Relaxed crystal structures

CaTaB4 (P6/mmm), relaxed in r2SCAN:
{"group": "P6/mmm", "cell": {"a": 3.1, "c": 7.465}, "sites": [["Ca", "1a", 0, 0, 0], ["Ta", "1b", 0, 0, 0.5], ["B", "4h", "1/3", "2/3", 0.2771]]}

NaCaB4C4 (I422), relaxed in r2SCAN:
{"group": "I422", "cell": {"a": 5.336, "c": 7.41}, "sites": [["Ca", "2a", 0, 0, 0], ["Na", "2b", 0, 0, 0.5], ["B", "8j", 0.3608, 0.8608, 0.25], ["C", "8j", 0.158, 0.658, 0.25]]}

Ca2NiCuH6 (Fm-3m), relaxed in r2SCAN:
{"group": "Fm-3m", "cell": {"a": 7.09}, "sites": [["Ca", "8c", 0.25, 0.25, 0.25], ["Ni", "4a", 0, 0, 0], ["Cu", "4b", 0.5, 0.5, 0.5], ["H", "24e", 0.241, 0, 0]]}

LiCa2NiH6 (Fm-3m), relaxed in r2SCAN:
{"group": "Fm-3m", "cell": {"a": 7.154}, "sites": [["Ca", "8c", 0.25, 0.25, 0.25], ["Ni", "4a", 0, 0, 0], ["Li", "4b", 0.5, 0.5, 0.5], ["H", "24e", 0.237, 0, 0]]}

LiCa4Ni3H12 (Im-3m), relaxed in r2SCAN:
{"group": "Im-3m", "cell": {"a": 7.072}, "sites": [["Li", "2a", 0, 0, 0], ["Ni", "6b", 0, 0.5, 0.5], ["Ca", "8c", 0.25, 0.25, 0.25], ["H", "12d", 0.25, 0, 0.5], ["H", "12e", 0.2671, 0, 0]]}

CaRhH3 (Pm-3m), relaxed in PBEsol:
{"group": "Pm-3m", "cell": {"a": 3.616}, "sites": [["Ca", "1a", 0, 0, 0], ["Rh", "1b", 0.5, 0.5, 0.5], ["H", "3c", 0, 0.5, 0.5]]}

BaCaNi2H6 (Fm-3m), relaxed in PBEsol:
{"group": "Fm-3m", "cell": {"a": 7.297}, "sites": [["Ba", "4a", 0, 0, 0], ["Ca", "4b", 0.5, 0.5, 0.5], ["Ni", "8c", 0.25, 0.25, 0.25], ["H", "24d", 0, 0.25, 0.25]]}

SrCaNi2H6 (Fm-3m), relaxed in r2SCAN:
{"group": "Fm-3m", "cell": {"a": 7.162}, "sites": [["Sr", "4a", 0, 0, 0], ["Ca", "4b", 0.5, 0.5, 0.5], ["Ni", "8c", 0.25, 0.25, 0.25], ["H", "24d", 0, 0.25, 0.25]]}

CaYNi2H6 (Fm-3m), relaxed in PBEsol:
{"group": "Fm-3m", "cell": {"a": 6.97}, "sites": [["Y", "4a", 0, 0, 0], ["Ca", "4b", 0.5, 0.5, 0.5], ["Ni", "8c", 0.25, 0.25, 0.25], ["H", "24d", 0, 0.25, 0.25]]}

NaCaNi2H6 (Fm-3m), relaxed in r2SCAN:
{"group": "Fm-3m", "cell": {"a": 6.889}, "sites": [["Na", "4a", 0, 0, 0], ["Ca", "4b", 0.5, 0.5, 0.5], ["Ni", "8c", 0.25, 0.25, 0.25], ["H", "24d", 0, 0.25, 0.25]]}

NaCaCu2H6 (Fm-3m), relaxed in r2SCAN:
{"group": "Fm-3m", "cell": {"a": 7.063}, "sites": [["Na", "4a", 0, 0, 0], ["Ca", "4b", 0.5, 0.5, 0.5], ["Cu", "8c", 0.25, 0.25, 0.25], ["H", "24d", 0, 0.25, 0.25]]}

KCaCu2H6 (Fm-3m), relaxed in r2SCAN:
{"group": "Fm-3m", "cell": {"a": 7.27}, "sites": [["K", "4a", 0, 0, 0], ["Ca", "4b", 0.5, 0.5, 0.5], ["Cu", "8c", 0.25, 0.25, 0.25], ["H", "24d", 0, 0.25, 0.25]]}

NaCaCu2H6 (P4/mmm), relaxed in r2SCAN:
{"group": "P4/mmm", "cell": {"a": 3.56, "c": 6.988}, "sites": [["Ca", "1a", 0, 0, 0], ["Na", "1b", 0, 0, 0.5], ["Cu", "2h", 0.5, 0.5, 0.2523], ["H", "1c", 0.5, 0.5, 0], ["H", "1d", 0.5, 0.5, 0.5], ["H", "4i", 0, 0.5, 0.2377]]}

NaCaCu2H6 (P4/mmm), relaxed in r2SCAN:
{"group": "P4/mmm", "cell": {"a": 4.984, "c": 3.555}, "sites": [["Ca", "1a", 0, 0, 0], ["Na", "1c", 0.5, 0.5, 0], ["Cu", "2e", 0, 0.5, 0.5], ["H", "2f", 0, 0.5, 0], ["H", "4k", 0.2423, 0.2423, 0.5]]}
